Relaxed structures from a DFT study of the etch step *RuO + *F → RuOF(g) (the Ru is an adatom, and takes F from the terrace) on Ru(0001) with 1.0 F per nm² on its terrace

They can include metastable forms and reference structures, such as a clean host or a free molecule. Learned potentials proposed many of the starting structures, and made any amorphous part.

A slab (1 F, 1 O and 65 Ru atoms), relaxed in r2SCAN+rVV10 with the first 32 atoms held:
67
Lattice="10.788 0 0 -5.394 9.3427 0 0 0 20" pbc="T T F"
Ru 0 1.557 6
Ru 2.697 1.557 6
Ru 5.394 1.557 6
Ru 8.091 1.557 6
Ru -1.348 3.893 6
Ru 1.349 3.893 6
Ru 4.046 3.893 6
Ru 6.743 3.893 6
Ru -2.697 6.229 6
Ru 0 6.229 6
Ru 2.697 6.229 6
Ru 5.394 6.229 6
Ru -4.045 8.564 6
Ru -1.348 8.564 6
Ru 1.349 8.564 6
Ru 4.046 8.564 6
Ru 1.349 0.779 8.126
Ru 4.045 0.779 8.126
Ru 6.743 0.779 8.126
Ru 9.44 0.779 8.126
Ru 0 3.114 8.126
Ru 2.697 3.114 8.126
Ru 5.394 3.114 8.126
Ru 8.091 3.114 8.126
Ru -1.348 5.45 8.126
Ru 1.349 5.45 8.126
Ru 4.046 5.45 8.126
Ru 6.743 5.45 8.126
Ru -2.697 7.786 8.126
Ru 0 7.786 8.126
Ru 2.697 7.786 8.126
Ru 5.394 7.786 8.126
Ru 2.705 1.555 10.249
Ru 5.386 1.554 10.249
Ru 8.087 1.563 10.247
Ru 6.742 3.899 10.234
Ru -0.012 6.228 10.246
Ru 1.347 8.572 10.245
Ru -0.003 1.565 10.253
Ru -1.351 3.892 10.25
Ru 1.342 3.895 10.254
Ru 4.041 3.901 10.264
Ru -2.694 6.235 10.261
Ru 2.707 6.229 10.251
Ru 5.382 6.231 10.263
Ru -4.049 8.563 10.258
Ru -1.353 8.561 10.27
Ru 4.045 8.57 10.262
Ru 1.349 0.786 12.306
Ru 4.037 0.783 12.325
Ru 6.743 0.816 12.298
Ru 9.439 0.795 12.297
Ru 0.004 3.109 12.303
Ru 8.073 3.116 12.306
Ru -1.378 5.423 12.295
Ru 1.308 5.484 12.298
Ru 6.777 5.473 12.296
Ru -2.715 7.797 12.301
Ru 0.013 7.781 12.3
Ru 2.671 7.799 12.304
Ru 5.411 7.808 12.302
Ru 2.563 3.018 12.372
Ru 5.526 3.027 12.371
Ru 4.055 5.586 12.382
F 1.341 6.996 13.938
Ru 4.05 3.683 14.057
O 4.069 5.494 14.349

A slab (1 F, 1 O and 65 Ru atoms), relaxed in r2SCAN+rVV10 with the first 32 atoms held:
67
Lattice="10.788 0 0 -5.394 9.3427 0 0 0 20" pbc="T T F"
Ru 0 1.557 6
Ru 2.697 1.557 6
Ru 5.394 1.557 6
Ru 8.091 1.557 6
Ru -1.348 3.893 6
Ru 1.349 3.893 6
Ru 4.046 3.893 6
Ru 6.743 3.893 6
Ru -2.697 6.229 6
Ru 0 6.229 6
Ru 2.697 6.229 6
Ru 5.394 6.229 6
Ru -4.045 8.564 6
Ru -1.348 8.564 6
Ru 1.349 8.564 6
Ru 4.046 8.564 6
Ru 1.349 0.779 8.126
Ru 4.045 0.779 8.126
Ru 6.743 0.779 8.126
Ru 9.44 0.779 8.126
Ru 0 3.114 8.126
Ru 2.697 3.114 8.126
Ru 5.394 3.114 8.126
Ru 8.091 3.114 8.126
Ru -1.348 5.45 8.126
Ru 1.349 5.45 8.126
Ru 4.046 5.45 8.126
Ru 6.743 5.45 8.126
Ru -2.697 7.786 8.126
Ru 0 7.786 8.126
Ru 2.697 7.786 8.126
Ru 5.394 7.786 8.126
Ru -0.004 1.563 10.249
Ru 2.702 1.553 10.246
Ru 5.387 1.553 10.242
Ru -1.347 3.888 10.242
Ru 1.341 3.898 10.236
Ru 6.74 3.892 10.222
Ru -2.691 6.24 10.247
Ru 4.046 8.568 10.249
Ru 8.086 1.561 10.265
Ru 4.045 3.904 10.266
Ru -0.004 6.231 10.274
Ru 2.704 6.227 10.267
Ru 5.378 6.23 10.284
Ru -4.05 8.564 10.255
Ru -1.35 8.556 10.252
Ru 1.343 8.568 10.259
Ru 1.347 0.786 12.305
Ru 4.039 0.768 12.323
Ru 6.73 0.78 12.306
Ru 9.442 0.776 12.298
Ru 0.032 3.1 12.299
Ru 8.073 3.132 12.311
Ru -1.365 5.433 12.306
Ru 1.32 5.47 12.302
Ru 6.787 5.463 12.288
Ru -2.707 7.825 12.293
Ru 0.01 7.8 12.3
Ru 2.679 7.81 12.3
Ru 5.395 7.82 12.301
Ru 2.559 3.019 12.368
Ru 5.5 3.016 12.359
Ru 4.036 5.599 12.401
F -2.682 4.701 13.949
Ru 4.045 3.675 14.056
O 4.027 5.481 14.373

A slab (1 F, 1 O and 65 Ru atoms), relaxed in r2SCAN+rVV10 with the first 32 atoms held:
67
Lattice="10.788 0 0 -5.394 9.3427 0 0 0 20" pbc="T T F"
Ru 0 1.557 6
Ru 2.697 1.557 6
Ru 5.394 1.557 6
Ru 8.091 1.557 6
Ru -1.348 3.893 6
Ru 1.349 3.893 6
Ru 4.046 3.893 6
Ru 6.743 3.893 6
Ru -2.697 6.229 6
Ru 0 6.229 6
Ru 2.697 6.229 6
Ru 5.394 6.229 6
Ru -4.045 8.564 6
Ru -1.348 8.564 6
Ru 1.349 8.564 6
Ru 4.046 8.564 6
Ru 1.349 0.779 8.126
Ru 4.045 0.779 8.126
Ru 6.743 0.779 8.126
Ru 9.44 0.779 8.126
Ru 0 3.114 8.126
Ru 2.697 3.114 8.126
Ru 5.394 3.114 8.126
Ru 8.091 3.114 8.126
Ru -1.348 5.45 8.126
Ru 1.349 5.45 8.126
Ru 4.046 5.45 8.126
Ru 6.743 5.45 8.126
Ru -2.697 7.786 8.126
Ru 0 7.786 8.126
Ru 2.697 7.786 8.126
Ru 5.394 7.786 8.126
Ru -0.002 1.563 10.247
Ru 8.089 1.564 10.247
Ru -1.351 3.89 10.249
Ru 1.341 3.898 10.236
Ru 6.744 3.898 10.236
Ru -1.351 8.559 10.222
Ru 4.043 8.567 10.248
Ru 2.706 1.558 10.258
Ru 5.382 1.559 10.257
Ru 4.042 3.904 10.261
Ru -2.701 6.236 10.266
Ru 0.001 6.235 10.266
Ru 2.709 6.227 10.264
Ru 5.378 6.226 10.264
Ru -4.052 8.556 10.267
Ru 1.349 8.556 10.267
Ru 1.312 0.801 12.295
Ru 4.044 0.759 12.347
Ru 6.774 0.801 12.295
Ru 9.436 0.785 12.297
Ru 0.013 3.12 12.305
Ru 8.074 3.118 12.305
Ru -1.35 5.403 12.293
Ru 1.314 5.464 12.296
Ru 6.772 5.466 12.294
Ru -2.693 7.791 12.315
Ru -0.01 7.792 12.314
Ru 2.7 7.808 12.299
Ru 5.386 7.807 12.299
Ru 2.552 3.028 12.358
Ru 5.535 3.026 12.359
Ru 4.042 5.592 12.406
F -1.362 8.546 13.944
Ru 4.044 3.659 14.047
O 4.039 5.465 14.375

A slab (1 F, 1 O and 65 Ru atoms), relaxed in r2SCAN+rVV10 with the first 32 atoms held:
67
Lattice="10.788 0 0 -5.394 9.3427 0 0 0 22.5" pbc="T T F"
Ru 0 1.557 6
Ru 2.697 1.557 6
Ru 5.394 1.557 6
Ru 8.091 1.557 6
Ru -1.348 3.893 6
Ru 1.349 3.893 6
Ru 4.046 3.893 6
Ru 6.743 3.893 6
Ru -2.697 6.229 6
Ru 0 6.229 6
Ru 2.697 6.229 6
Ru 5.394 6.229 6
Ru -4.045 8.564 6
Ru -1.348 8.564 6
Ru 1.349 8.564 6
Ru 4.046 8.564 6
Ru 1.349 0.779 8.126
Ru 4.045 0.779 8.126
Ru 6.743 0.779 8.126
Ru 9.44 0.779 8.126
Ru 0 3.114 8.126
Ru 2.697 3.114 8.126
Ru 5.394 3.114 8.126
Ru 8.091 3.114 8.126
Ru -1.348 5.45 8.126
Ru 1.349 5.45 8.126
Ru 4.046 5.45 8.126
Ru 6.743 5.45 8.126
Ru -2.697 7.786 8.126
Ru 0 7.786 8.126
Ru 2.697 7.786 8.126
Ru 5.394 7.786 8.126
Ru 2.705 1.555 10.249
Ru 5.386 1.554 10.249
Ru 8.087 1.563 10.247
Ru 6.742 3.899 10.233
Ru -0.013 6.229 10.246
Ru 1.346 8.572 10.244
Ru -0.003 1.564 10.252
Ru -1.352 3.891 10.251
Ru 1.342 3.896 10.253
Ru 4.041 3.902 10.263
Ru -2.694 6.234 10.261
Ru 2.707 6.229 10.251
Ru 5.382 6.231 10.263
Ru -4.049 8.563 10.258
Ru -1.353 8.561 10.27
Ru 4.046 8.57 10.262
Ru 1.348 0.786 12.306
Ru 4.037 0.783 12.325
Ru 6.743 0.816 12.298
Ru 9.439 0.797 12.297
Ru 0.002 3.106 12.304
Ru 8.073 3.115 12.306
Ru -1.378 5.425 12.295
Ru 1.31 5.484 12.296
Ru 6.777 5.473 12.296
Ru -2.717 7.796 12.3
Ru 0.013 7.782 12.299
Ru 2.669 7.798 12.303
Ru 5.412 7.808 12.302
Ru 2.561 3.017 12.371
Ru 5.526 3.026 12.371
Ru 4.055 5.586 12.38
F 1.343 7 13.937
Ru 4.048 3.687 14.055
O 4.071 5.497 14.348

A molecule (1 F, 1 O and 1 Ru atoms, net moment 3 μB), relaxed in r2SCAN+rVV10:
3
pbc="F F F"
Ru 0.015 -0.153 -0.471
O 1.586 0.148 0.028
F -1.601 0.005 0.443

A slab (1 F, 1 O and 65 Ru atoms), relaxed in r2SCAN+rVV10 with the first 32 atoms held:
67
Lattice="10.788 0 0 -5.394 9.3427 0 0 0 22.5" pbc="T T F"
Ru 0 1.557 6
Ru 2.697 1.557 6
Ru 5.394 1.557 6
Ru 8.091 1.557 6
Ru -1.348 3.893 6
Ru 1.349 3.893 6
Ru 4.046 3.893 6
Ru 6.743 3.893 6
Ru -2.697 6.229 6
Ru 0 6.229 6
Ru 2.697 6.229 6
Ru 5.394 6.229 6
Ru -4.045 8.564 6
Ru -1.348 8.564 6
Ru 1.349 8.564 6
Ru 4.046 8.564 6
Ru 1.349 0.779 8.126
Ru 4.045 0.779 8.126
Ru 6.743 0.779 8.126
Ru 9.44 0.779 8.126
Ru 0 3.114 8.126
Ru 2.697 3.114 8.126
Ru 5.394 3.114 8.126
Ru 8.091 3.114 8.126
Ru -1.348 5.45 8.126
Ru 1.349 5.45 8.126
Ru 4.046 5.45 8.126
Ru 6.743 5.45 8.126
Ru -2.697 7.786 8.126
Ru 0 7.786 8.126
Ru 2.697 7.786 8.126
Ru 5.394 7.786 8.126
Ru 6.736 3.894 10.249
Ru -2.7 6.222 10.24
Ru -0.016 6.236 10.226
Ru 2.693 6.234 10.249
Ru 5.404 6.236 10.225
Ru -0.003 1.553 10.257
Ru 2.695 1.558 10.271
Ru 5.391 1.552 10.258
Ru 8.089 1.554 10.251
Ru -1.346 3.893 10.25
Ru 1.345 3.89 10.26
Ru 4.045 3.891 10.26
Ru -4.04 8.572 10.26
Ru -1.357 8.572 10.259
Ru 1.362 8.561 10.265
Ru 4.029 8.559 10.264
Ru 1.336 0.768 12.302
Ru 4.052 0.766 12.302
Ru 6.74 0.782 12.305
Ru 9.435 0.782 12.305
Ru -0.036 3.103 12.304
Ru 5.424 3.105 12.304
Ru 8.088 3.117 12.298
Ru 1.18 5.382 12.332
Ru 4.207 5.382 12.335
Ru 6.718 5.45 12.298
Ru -1.331 5.45 12.298
Ru -2.699 7.763 12.299
Ru -0.038 7.813 12.294
Ru 5.428 7.813 12.293
Ru 2.693 3.11 12.374
Ru 2.695 7.857 12.433
Ru 2.693 5.723 14.09
O 2.694 7.543 14.359
F 2.693 3.73 14.509

A slab (1 F, 1 O and 65 Ru atoms), relaxed in r2SCAN+rVV10 with the first 32 atoms held:
67
Lattice="10.788 0 0 -5.394 9.3427 0 0 0 22.5" pbc="T T F"
Ru 0 1.557 6
Ru 2.697 1.557 6
Ru 5.394 1.557 6
Ru 8.091 1.557 6
Ru -1.348 3.893 6
Ru 1.349 3.893 6
Ru 4.046 3.893 6
Ru 6.743 3.893 6
Ru -2.697 6.229 6
Ru 0 6.229 6
Ru 2.697 6.229 6
Ru 5.394 6.229 6
Ru -4.045 8.564 6
Ru -1.348 8.564 6
Ru 1.349 8.564 6
Ru 4.046 8.564 6
Ru 1.349 0.779 8.126
Ru 4.045 0.779 8.126
Ru 6.743 0.779 8.126
Ru 9.44 0.779 8.126
Ru 0 3.114 8.126
Ru 2.697 3.114 8.126
Ru 5.394 3.114 8.126
Ru 8.091 3.114 8.126
Ru -1.348 5.45 8.126
Ru 1.349 5.45 8.126
Ru 4.046 5.45 8.126
Ru 6.743 5.45 8.126
Ru -2.697 7.786 8.126
Ru 0 7.786 8.126
Ru 2.697 7.786 8.126
Ru 5.394 7.786 8.126
Ru 5.386 1.56 10.25
Ru -1.36 3.892 10.233
Ru 1.345 3.896 10.25
Ru 4.052 3.891 10.233
Ru 1.346 8.564 10.249
Ru -0.004 1.565 10.26
Ru 2.697 1.566 10.26
Ru 8.094 1.56 10.25
Ru 6.74 3.885 10.255
Ru -2.705 6.232 10.258
Ru 0.004 6.23 10.256
Ru 2.689 6.229 10.256
Ru 5.398 6.233 10.258
Ru -4.048 8.558 10.258
Ru -1.352 8.562 10.257
Ru 4.042 8.563 10.257
Ru 1.346 0.749 12.314
Ru 4.053 0.768 12.309
Ru 6.74 0.783 12.299
Ru 9.424 0.768 12.309
Ru 5.361 3.109 12.304
Ru 8.117 3.11 12.304
Ru 6.74 5.434 12.302
Ru -1.383 5.472 12.292
Ru 4.075 5.472 12.291
Ru -2.694 7.78 12.301
Ru -0.012 7.798 12.298
Ru 2.701 7.798 12.298
Ru 5.384 7.782 12.3
Ru -0.115 3.045 12.379
Ru 2.806 3.045 12.383
Ru 1.346 5.529 12.365
Ru 1.345 3.47 14.197
O 1.349 5.286 14.305
F 1.344 2.128 15.491

A slab (1 F, 1 O and 65 Ru atoms), relaxed in r2SCAN+rVV10 with the first 32 atoms held:
67
Lattice="10.788 0 0 -5.394 9.3427 0 0 0 22.5" pbc="T T F"
Ru 0 1.557 6
Ru 2.697 1.557 6
Ru 5.394 1.557 6
Ru 8.091 1.557 6
Ru -1.348 3.893 6
Ru 1.349 3.893 6
Ru 4.046 3.893 6
Ru 6.743 3.893 6
Ru -2.697 6.229 6
Ru 0 6.229 6
Ru 2.697 6.229 6
Ru 5.394 6.229 6
Ru -4.045 8.564 6
Ru -1.348 8.564 6
Ru 1.349 8.564 6
Ru 4.046 8.564 6
Ru 1.349 0.779 8.126
Ru 4.045 0.779 8.126
Ru 6.743 0.779 8.126
Ru 9.44 0.779 8.126
Ru 0 3.114 8.126
Ru 2.697 3.114 8.126
Ru 5.394 3.114 8.126
Ru 8.091 3.114 8.126
Ru -1.348 5.45 8.126
Ru 1.349 5.45 8.126
Ru 4.046 5.45 8.126
Ru 6.743 5.45 8.126
Ru -2.697 7.786 8.126
Ru 0 7.786 8.126
Ru 2.697 7.786 8.126
Ru 5.394 7.786 8.126
Ru 2.699 1.548 10.243
Ru 5.389 1.561 10.247
Ru -1.354 3.907 10.241
Ru 4.058 3.904 10.238
Ru 6.747 3.892 10.246
Ru 0 6.231 10.249
Ru 1.345 8.562 10.249
Ru -0.001 1.568 10.25
Ru 8.095 1.558 10.253
Ru 1.336 3.894 10.254
Ru -2.706 6.241 10.259
Ru 2.683 6.219 10.265
Ru 5.397 6.237 10.26
Ru -4.044 8.567 10.259
Ru -1.348 8.566 10.253
Ru 4.051 8.564 10.259
Ru 9.402 0.748 12.297
Ru 4.06 0.782 12.304
Ru 6.736 0.777 12.293
Ru 2.862 3.059 12.346
Ru 5.425 3.118 12.302
Ru 8.097 3.119 12.295
Ru 6.752 5.447 12.3
Ru -1.374 5.466 12.297
Ru 4.067 5.486 12.311
Ru -2.703 7.814 12.301
Ru 0.022 7.752 12.307
Ru 2.678 7.776 12.303
Ru 5.388 7.784 12.305
Ru 1.337 0.827 12.384
Ru -0.086 3.086 12.389
Ru 1.34 5.52 12.367
O 0.651 2.101 13.949
Ru 1.663 3.732 14.174
F 2.415 4.679 15.593
